Relaxed structures: CoPtSi4

In CoPtSi4, every Pt atom was replaced by Pd or Ir. Each began in the structure of CoPtSi4, and the atoms and the lattice relaxed within its symmetry.

CoPtSi4 (R-3m), relaxed in r2SCAN (our DFT code):
{"group": "R-3m", "cell": {"a": 3.873, "c": 19.566}, "sites": [["Co", "3a", 0, 0, 0], ["Pt", "3b", 0, 0, 0.5], ["Si", "6c", 0, 0, 0.1153], ["Si", "6c", 0, 0, 0.3693]]}

CoPtSi4 (R-3m), relaxed in LDA (GPAW):
{"group": "R-3m", "cell": {"a": 3.853, "c": 19.48}, "sites": [["Co", "3a", 0, 0, 0], ["Pt", "3b", 0, 0, 0.5], ["Si", "6c", 0, 0, 0.1154], ["Si", "6c", 0, 0, 0.3693]]}

CoPtSi4 (R-3m), relaxed in MS0 (VASP):
{"group": "R-3m", "cell": {"a": 3.881, "c": 19.483}, "sites": [["Co", "3a", 0, 0, 0], ["Pt", "3b", 0, 0, 0.5], ["Si", "6c", 0, 0, 0.1163], ["Si", "6c", 0, 0, 0.3691]]}

CoPtSi4 (R-3m), relaxed in r2SCAN+SOC (our DFT code):
{"group": "R-3m", "cell": {"a": 3.87, "c": 19.557}, "sites": [["Co", "3a", 0, 0, 0], ["Pt", "3b", 0, 0, 0.5], ["Si", "6c", 0, 0, 0.1154], ["Si", "6c", 0, 0, 0.3694]]}

CoPtSi4 (R-3m), relaxed in HSE06 (our DFT code):
{"group": "R-3m", "cell": {"a": 3.844, "c": 19.67}, "sites": [["Co", "3a", 0, 0, 0], ["Pt", "3b", 0, 0, 0.5], ["Si", "6c", 0, 0, 0.1143], ["Si", "6c", 0, 0, 0.3701]]}

CoPtSi4 (R-3m), relaxed in HSEsol+SOC (our DFT code):
{"group": "R-3m", "cell": {"a": 3.824, "c": 19.521}, "sites": [["Co", "3a", 0, 0, 0], ["Pt", "3b", 0, 0, 0.5], ["Si", "6c", 0, 0, 0.1145], ["Si", "6c", 0, 0, 0.3699]]}

CoPdSi4 (R-3m), relaxed in r2SCAN (our DFT code) (doubtful: two programs disagree under PBEsol):
{"group": "R-3m", "cell": {"a": 3.864, "c": 19.535}, "sites": [["Co", "3a", 0, 0, 0], ["Pd", "3b", 0, 0, 0.5], ["Si", "6c", 0, 0, 0.1155], ["Si", "6c", 0, 0, 0.3699]]}

CoPdSi4 (R-3m), relaxed in PBEsol (our DFT code) (doubtful: two programs disagree under PBEsol):
{"group": "R-3m", "cell": {"a": 3.865, "c": 19.465}, "sites": [["Co", "3a", 0, 0, 0], ["Pd", "3b", 0, 0, 0.5], ["Si", "6c", 0, 0, 0.1161], ["Si", "6c", 0, 0, 0.3697]]}

CoPdSi4 (R-3m), relaxed in HSEsol+SOC (our DFT code):
{"group": "R-3m", "cell": {"a": 3.812, "c": 19.518}, "sites": [["Co", "3a", 0, 0, 0], ["Pd", "3b", 0, 0, 0.5], ["Si", "6c", 0, 0, 0.1145], ["Si", "6c", 0, 0, 0.3705]]}

CoPdSi4 (R-3m), relaxed in LDA (SIESTA):
{"group": "R-3m", "cell": {"a": 3.846, "c": 19.45}, "sites": [["Co", "3a", 0, 0, 0], ["Pd", "3b", 0, 0, 0.5], ["Si", "6c", 0, 0, 0.1156], ["Si", "6c", 0, 0, 0.3695]]}

CoIrSi4 (R-3m), relaxed in r2SCAN (our DFT code) (doubtful: two programs disagree under PBEsol):
{"group": "R-3m", "cell": {"a": 3.854, "c": 19.349}, "sites": [["Co", "3a", 0, 0, 0], ["Ir", "3b", 0, 0, 0.5], ["Si", "6c", 0, 0, 0.1165], ["Si", "6c", 0, 0, 0.3708]]}

CoIrSi4 (R-3m), relaxed in LDA (GPAW):
{"group": "R-3m", "cell": {"a": 3.829, "c": 19.336}, "sites": [["Co", "3a", 0, 0, 0], ["Ir", "3b", 0, 0, 0.5], ["Si", "6c", 0, 0, 0.1161], ["Si", "6c", 0, 0, 0.3709]]}

CoIrSi4 (R-3m), relaxed in MS0 (VASP):
{"group": "R-3m", "cell": {"a": 3.867, "c": 19.255}, "sites": [["Co", "3a", 0, 0, 0], ["Ir", "3b", 0, 0, 0.5], ["Si", "6c", 0, 0, 0.1175], ["Si", "6c", 0, 0, 0.3702]]}

CoIrSi4 (R-3m), relaxed in r2SCAN+SOC (our DFT code):
{"group": "R-3m", "cell": {"a": 3.854, "c": 19.327}, "sites": [["Co", "3a", 0, 0, 0], ["Ir", "3b", 0, 0, 0.5], ["Si", "6c", 0, 0, 0.1167], ["Si", "6c", 0, 0, 0.3708]]}

CoIrSi4 (R-3m), relaxed in HSE06 (our DFT code):
{"group": "R-3m", "cell": {"a": 3.842, "c": 19.295}, "sites": [["Co", "3a", 0, 0, 0], ["Ir", "3b", 0, 0, 0.5], ["Si", "6c", 0, 0, 0.1164], ["Si", "6c", 0, 0, 0.3707]]}

CoIrSi4 (R-3m), relaxed in HSEsol+SOC (our DFT code):
{"group": "R-3m", "cell": {"a": 3.823, "c": 19.175}, "sites": [["Co", "3a", 0, 0, 0], ["Ir", "3b", 0, 0, 0.5], ["Si", "6c", 0, 0, 0.1165], ["Si", "6c", 0, 0, 0.3707]]}
